Relaxed crystal structures

BaSnTeO6 (P312), relaxed in r2SCAN:
{"group": "P312", "cell": {"a": 5.348, "c": 5.775}, "sites": [["Ba", "1a", 0, 0, 0], ["Sn", "1d", "1/3", "2/3", 0.5], ["Te", "1f", "2/3", "1/3", 0.5], ["O", "6l", 0.3927, 0.0191, 0.3074]]}

SnO2 (C2/m), relaxed in r2SCAN:
{"group": "C2/m", "cell": {"a": 24.458, "b": 3.2, "c": 4.796, "beta": 91.4}, "sites": [["Sn", "2a", 0, 0, 0], ["Sn", "4i", 0.0969, 0.5, 0.512], ["Sn", "4i", 0.1937, 0, 0.0261], ["O", "4i", 0.0589, 0, 0.6994], ["O", "4i", 0.0381, 0.5, 0.1966], ["O", "4i", 0.1349, 0, 0.3232], ["O", "4i", 0.1565, 0.5, 0.8207], ["O", "4i", 0.235, 0.5, 0.2107]]}

Pb2SnO6 (C2/m), relaxed in r2SCAN:
{"group": "C2/m", "cell": {"a": 15.452, "b": 3.318, "c": 4.943, "beta": 94.44}, "sites": [["Sn", "2a", 0, 0, 0], ["Pb", "4i", 0.156, 0.5, 0.5375], ["O", "4i", 0.062, 0.5, 0.8405], ["O", "4i", 0.0899, 0, 0.3255], ["O", "4i", 0.2299, 0, 0.7211]]}

KLaSn2Te2O12 (P312), relaxed in r2SCAN:
{"group": "P312", "cell": {"a": 5.32, "c": 11.11}, "sites": [["La", "1a", 0, 0, 0], ["K", "1b", 0, 0, 0.5], ["Sn", "2h", "1/3", "2/3", 0.2385], ["Te", "2i", "2/3", "1/3", 0.2364], ["O", "6l", 0.3829, 0.019, 0.132], ["O", "6l", 0.9801, 0.615, 0.3298]]}

BaMgSn2Te2O12 (P312), relaxed in r2SCAN:
{"group": "P312", "cell": {"a": 5.269, "c": 10.257}, "sites": [["Mg", "1a", 0, 0, 0], ["Ba", "1b", 0, 0, 0.5], ["Sn", "2h", "1/3", "2/3", 0.2149], ["Te", "2i", "2/3", "1/3", 0.2193], ["O", "6l", 0.3544, 0.0223, 0.1163], ["O", "6l", 0.9845, 0.6031, 0.3272]]}

BaCa2Sn3Te3O18 (P312), relaxed in r2SCAN:
{"group": "P312", "cell": {"a": 5.301, "c": 15.774}, "sites": [["Ba", "1a", 0, 0, 0], ["Ca", "2g", 0, 0, 0.3422], ["Sn", "2h", "1/3", "2/3", 0.1848], ["Te", "2i", "2/3", "1/3", 0.1832], ["Sn", "1d", "1/3", "2/3", 0.5], ["Te", "1f", "2/3", "1/3", 0.5], ["O", "6l", 0.3936, 0.0172, 0.1129], ["O", "6l", 0.9787, 0.6257, 0.2522], ["O", "6l", 0.3775, 0.0195, 0.4314]]}

RaCa2Sn3Te3O18 (P312), relaxed in r2SCAN:
{"group": "P312", "cell": {"a": 5.306, "c": 15.964}, "sites": [["Ra", "1a", 0, 0, 0], ["Ca", "2g", 0, 0, 0.3442], ["Sn", "2h", "1/3", "2/3", 0.1888], ["Te", "2i", "2/3", "1/3", 0.187], ["Sn", "1d", "1/3", "2/3", 0.5], ["Te", "1f", "2/3", "1/3", 0.5], ["O", "6l", 0.3964, 0.0168, 0.1174], ["O", "6l", 0.9785, 0.626, 0.2552], ["O", "6l", 0.3776, 0.0194, 0.4322]]}

BaCaSn2Te2O12 (P312), relaxed in r2SCAN:
{"group": "P312", "cell": {"a": 5.313, "c": 21.55}, "sites": [["Ba", "2g", 0, 0, 0.1348], ["Ca", "2g", 0, 0, 0.3847], ["Sn", "1c", "1/3", "2/3", 0], ["Te", "1e", "2/3", "1/3", 0], ["Sn", "2h", "1/3", "2/3", 0.2696], ["Te", "2i", "2/3", "1/3", 0.2685], ["Sn", "1d", "1/3", "2/3", 0.5], ["Te", "1f", "2/3", "1/3", 0.5], ["O", "6l", 0.9811, 0.6089, 0.0517], ["O", "6l", 0.3944, 0.0173, 0.2171], ["O", "6l", 0.9787, 0.6255, 0.319], ["O", "6l", 0.3778, 0.0195, 0.4498]]}

BaCaSn2Te2O12 (P21), relaxed in r2SCAN:
{"group": "P2_1", "cell": {"a": 10.914, "b": 7.624, "c": 5.73, "beta": 90.88}, "sites": [["Ba", "2a", 0.0334, 0.2519, 0.5355], ["Ca", "2a", 0.5433, 0.2504, 0.9495], ["Sn", "2a", 0.1469, 1.0003, 0.0457], ["Te", "2a", 0.1445, 0.5041, 0.046], ["Sn", "2a", 0.6406, 0.9988, 0.4493], ["Te", "2a", 0.6371, 0.4991, 0.4506], ["O", "2a", 0.9676, 0.0387, 0.211], ["O", "2a", 0.9873, 0.4692, 0.2039], ["O", "2a", 0.215, 0.0435, 0.3782], ["O", "2a", 0.2134, 0.4499, 0.3463], ["O", "2a", 0.1531, 0.2614, 0.9633], ["O", "2a", 0.1381, 0.7429, 0.1386], ["O", "2a", 0.4695, 0.036, 0.2784], ["O", "2a", 0.4832, 0.4639, 0.2767], ["O", "2a", 0.7074, 0.0506, 0.1192], ["O", "2a", 0.7103, 0.4354, 0.1595], ["O", "2a", 0.641, 0.2592, 0.5545], ["O", "2a", 0.6273, 0.7385, 0.3461]]}

BaCaSn2Te2O12 (P-3), relaxed in r2SCAN:
{"group": "P-3", "cell": {"a": 5.316, "c": 10.749}, "sites": [["Ca", "1a", 0, 0, 0], ["Ba", "1b", 0, 0, 0.5], ["Sn", "2d", "1/3", "2/3", 0.229], ["Te", "2d", "2/3", "1/3", 0.2325], ["O", "6g", 0.3754, 0.0225, 0.1309], ["O", "6g", 0.9833, 0.6056, 0.3351]]}
